Relaxed structures from a DFT study of WF4 adsorbed on W(110)

They can include metastable forms and reference structures, such as a clean host or a free molecule. Learned potentials proposed many of the starting structures, and made any amorphous part.

A slab (F4W65), relaxed in rev-vdW-DF2 with the first 32 atoms held:
69
Lattice="10.9878 0 0 -3.6626 10.3594 0 0 0 22.5" pbc="T T F"
W 0 0 6
W 2.747 0 6
W 5.494 0 6
W 8.241 0 6
W -0.916 2.59 6
W 1.831 2.59 6
W 4.578 2.59 6
W 7.325 2.59 6
W -1.831 5.18 6
W 0.916 5.18 6
W 3.663 5.18 6
W 6.41 5.18 6
W -2.747 7.769 6
W 0 7.769 6
W 2.747 7.769 6
W 5.494 7.769 6
W 0.916 1.295 8.243
W 3.663 1.295 8.243
W 6.41 1.295 8.243
W 9.156 1.295 8.243
W 0 3.885 8.243
W 2.747 3.885 8.243
W 5.494 3.885 8.243
W 8.241 3.885 8.243
W -0.916 6.475 8.243
W 1.831 6.475 8.243
W 4.578 6.475 8.243
W 7.325 6.475 8.243
W -1.831 9.064 8.243
W 0.916 9.064 8.243
W 3.663 9.064 8.243
W 6.41 9.064 8.243
W 8.262 0.03 10.44
W -0.911 2.596 10.495
W 1.835 2.581 10.488
W 4.577 2.592 10.488
W 7.317 2.596 10.489
W 0.907 5.167 10.474
W 3.654 5.192 10.503
W 6.392 5.19 10.498
W 9.147 5.18 10.488
W -2.744 7.769 10.488
W 0.015 7.765 10.504
W 2.741 7.761 10.485
W 5.488 7.771 10.495
W -0.9 10.346 10.498
W -3.654 10.353 10.489
W 1.835 10.355 10.495
W 6.411 1.311 12.647
W 9.154 1.29 12.634
W 2.746 3.841 12.64
W -0.016 3.863 12.637
W -0.956 6.459 12.64
W 3.683 9.093 12.629
W 6.424 9.071 12.647
W 0.919 1.282 12.659
W 3.672 1.29 12.652
W 5.482 3.892 12.655
W 8.227 3.883 12.659
W 1.786 6.411 12.686
W 7.317 6.482 12.652
W -1.82 9.056 12.655
W 4.578 6.48 12.77
W 0.921 9.066 12.77
F 1.767 6.386 14.825
W 2.928 8.028 14.804
F 4.385 6.691 15.029
F 1.184 8.956 15.033
F 3.802 9.26 15.909

A slab (F4W65), relaxed in rev-vdW-DF2 with the first 32 atoms held:
69
Lattice="10.9878 0 0 -3.6626 10.3594 0 0 0 22.5" pbc="T T F"
W 0 0 6
W 2.747 0 6
W 5.494 0 6
W 8.241 0 6
W -0.916 2.59 6
W 1.831 2.59 6
W 4.578 2.59 6
W 7.325 2.59 6
W -1.831 5.18 6
W 0.916 5.18 6
W 3.663 5.18 6
W 6.41 5.18 6
W -2.747 7.769 6
W 0 7.769 6
W 2.747 7.769 6
W 5.494 7.769 6
W 0.916 1.295 8.243
W 3.663 1.295 8.243
W 6.41 1.295 8.243
W 9.156 1.295 8.243
W 0 3.885 8.243
W 2.747 3.885 8.243
W 5.494 3.885 8.243
W 8.241 3.885 8.243
W -0.916 6.475 8.243
W 1.831 6.475 8.243
W 4.578 6.475 8.243
W 7.325 6.475 8.243
W -1.831 9.064 8.243
W 0.916 9.064 8.243
W 3.663 9.064 8.243
W 6.41 9.064 8.243
W 0.021 0.03 10.44
W 1.836 2.596 10.495
W 4.582 2.581 10.488
W 7.324 2.593 10.488
W 10.064 2.596 10.489
W 0.906 5.18 10.488
W 3.654 5.168 10.474
W 6.401 5.192 10.503
W 9.139 5.19 10.498
W 0.003 7.77 10.488
W 2.761 7.765 10.503
W 5.488 7.761 10.485
W 8.235 7.772 10.495
W 1.847 10.346 10.498
W -0.907 10.353 10.489
W 4.582 10.355 10.495
W 0.913 1.291 12.634
W 9.158 1.311 12.647
W 5.493 3.841 12.64
W 2.731 3.863 12.637
W 1.791 6.459 12.64
W -1.816 9.071 12.647
W 6.43 9.093 12.629
W 3.666 1.282 12.659
W 6.419 1.29 12.652
W -0.013 3.883 12.659
W 8.229 3.892 12.655
W 4.534 6.411 12.685
W -0.924 6.482 12.652
W 0.927 9.056 12.655
W 7.326 6.481 12.77
W 3.668 9.067 12.77
F 4.516 6.386 14.823
W 5.677 8.028 14.804
F 7.133 6.692 15.03
F 3.932 8.956 15.03
F 6.549 9.261 15.909

A slab (F4W65), relaxed in rev-vdW-DF2 with the first 32 atoms held:
69
Lattice="10.9878 0 0 -3.6626 10.3594 0 0 0 22.5" pbc="T T F"
W 0 0 6
W 2.747 0 6
W 5.494 0 6
W 8.241 0 6
W -0.916 2.59 6
W 1.831 2.59 6
W 4.578 2.59 6
W 7.325 2.59 6
W -1.831 5.18 6
W 0.916 5.18 6
W 3.663 5.18 6
W 6.41 5.18 6
W -2.747 7.769 6
W 0 7.769 6
W 2.747 7.769 6
W 5.494 7.769 6
W 0.916 1.295 8.243
W 3.663 1.295 8.243
W 6.41 1.295 8.243
W 9.156 1.295 8.243
W 0 3.885 8.243
W 2.747 3.885 8.243
W 5.494 3.885 8.243
W 8.241 3.885 8.243
W -0.916 6.475 8.243
W 1.831 6.475 8.243
W 4.578 6.475 8.243
W 7.325 6.475 8.243
W -1.831 9.064 8.243
W 0.916 9.064 8.243
W 3.663 9.064 8.243
W 6.41 9.064 8.243
W 8.26 0.028 10.456
W -0.916 2.59 10.495
W 1.839 2.577 10.485
W 4.578 2.59 10.486
W 7.317 2.603 10.485
W 0.896 5.152 10.456
W 3.648 5.19 10.504
W 6.387 5.195 10.494
W 9.141 5.183 10.485
W -2.747 7.769 10.486
W 0.015 7.759 10.504
W 2.747 7.769 10.497
W 5.479 7.78 10.504
W -0.894 10.344 10.494
W 1.846 10.348 10.504
W -3.648 10.356 10.485
W 3.68 1.28 12.649
W 6.408 1.35 12.638
W 9.17 1.315 12.623
W 2.748 3.83 12.638
W -0.014 3.865 12.623
W 5.477 3.9 12.649
W -0.968 6.458 12.638
W 7.305 6.486 12.649
W -1.811 9.053 12.649
W 6.462 9.081 12.638
W 0.93 1.284 12.658
W 8.226 3.895 12.658
W 1.762 6.376 12.687
W 3.732 9.163 12.687
W 4.552 6.493 12.761
W 0.942 9.046 12.761
W 2.747 7.77 14.695
F 1.613 6.171 14.977
F 4.341 6.643 15.025
F 1.152 8.897 15.025
F 3.881 9.368 14.979

A slab (F4W65), relaxed in rev-vdW-DF2 with the first 32 atoms held:
69
Lattice="10.9878 0 0 -3.6626 10.3594 0 0 0 22.5" pbc="T T F"
W 0 0 6
W 2.747 0 6
W 5.494 0 6
W 8.241 0 6
W -0.916 2.59 6
W 1.831 2.59 6
W 4.578 2.59 6
W 7.325 2.59 6
W -1.831 5.18 6
W 0.916 5.18 6
W 3.663 5.18 6
W 6.41 5.18 6
W -2.747 7.769 6
W 0 7.769 6
W 2.747 7.769 6
W 5.494 7.769 6
W 0.916 1.295 8.243
W 3.663 1.295 8.243
W 6.41 1.295 8.243
W 9.156 1.295 8.243
W 0 3.885 8.243
W 2.747 3.885 8.243
W 5.494 3.885 8.243
W 8.241 3.885 8.243
W -0.916 6.475 8.243
W 1.831 6.475 8.243
W 4.578 6.475 8.243
W 7.325 6.475 8.243
W -1.831 9.064 8.243
W 0.916 9.064 8.243
W 3.663 9.064 8.243
W 6.41 9.064 8.243
W 5.515 0.03 10.44
W -0.912 2.581 10.488
W 1.83 2.593 10.488
W 4.57 2.596 10.489
W 7.33 2.596 10.495
W 0.907 5.192 10.503
W 3.645 5.19 10.498
W 6.4 5.18 10.487
W 9.148 5.168 10.474
W -2.732 7.766 10.504
W -0.006 7.761 10.485
W 2.741 7.772 10.495
W 5.497 7.77 10.488
W -3.646 10.346 10.498
W -0.912 10.355 10.496
W 4.587 10.353 10.489
W 3.664 1.311 12.647
W 6.407 1.291 12.634
W -0.001 3.841 12.64
W 8.225 3.863 12.637
W 7.285 6.459 12.64
W 0.936 9.093 12.629
W 3.678 9.071 12.647
W 0.926 1.289 12.652
W 9.16 1.282 12.659
W 2.735 3.892 12.655
W 5.481 3.883 12.659
W -0.96 6.411 12.686
W 4.571 6.482 12.652
W 6.421 9.056 12.655
W 1.832 6.48 12.77
W -1.827 9.067 12.771
F -0.978 6.385 14.824
W 0.184 8.027 14.805
F 1.639 6.691 15.031
F -1.561 8.953 15.033
F 1.059 9.258 15.909

A slab (F4W65), relaxed in rev-vdW-DF2 with the first 32 atoms held:
69
Lattice="10.9878 0 0 -3.6626 10.3594 0 0 0 22.5" pbc="T T F"
W 0 0 6
W 2.747 0 6
W 5.494 0 6
W 8.241 0 6
W -0.916 2.59 6
W 1.831 2.59 6
W 4.578 2.59 6
W 7.325 2.59 6
W -1.831 5.18 6
W 0.916 5.18 6
W 3.663 5.18 6
W 6.41 5.18 6
W -2.747 7.769 6
W 0 7.769 6
W 2.747 7.769 6
W 5.494 7.769 6
W 0.916 1.295 8.243
W 3.663 1.295 8.243
W 6.41 1.295 8.243
W 9.156 1.295 8.243
W 0 3.885 8.243
W 2.747 3.885 8.243
W 5.494 3.885 8.243
W 8.241 3.885 8.243
W -0.916 6.475 8.243
W 1.831 6.475 8.243
W 4.578 6.475 8.243
W 7.325 6.475 8.243
W -1.831 9.064 8.243
W 0.916 9.064 8.243
W 3.663 9.064 8.243
W 6.41 9.064 8.243
W 8.261 0.028 10.457
W -0.916 2.59 10.495
W 1.839 2.577 10.485
W 4.578 2.59 10.486
W 7.317 2.603 10.485
W 0.896 5.152 10.457
W 3.647 5.191 10.504
W 6.387 5.195 10.494
W 9.141 5.183 10.485
W -2.747 7.77 10.486
W 0.015 7.759 10.504
W 2.747 7.77 10.497
W 5.479 7.78 10.504
W -0.894 10.344 10.494
W 1.846 10.349 10.504
W -3.648 10.356 10.485
W 3.68 1.279 12.649
W 9.17 1.315 12.623
W 6.407 1.35 12.638
W 2.748 3.83 12.638
W -0.014 3.865 12.623
W 5.476 3.901 12.649
W -0.968 6.458 12.638
W 7.304 6.486 12.649
W -1.811 9.053 12.649
W 6.462 9.081 12.638
W 0.93 1.285 12.658
W 8.226 3.895 12.658
W 1.761 6.376 12.688
W 3.732 9.163 12.687
W 4.551 6.494 12.762
W 0.942 9.046 12.762
W 2.748 7.77 14.695
F 1.615 6.169 14.974
F 4.342 6.642 15.024
F 1.152 8.898 15.024
F 3.879 9.371 14.979
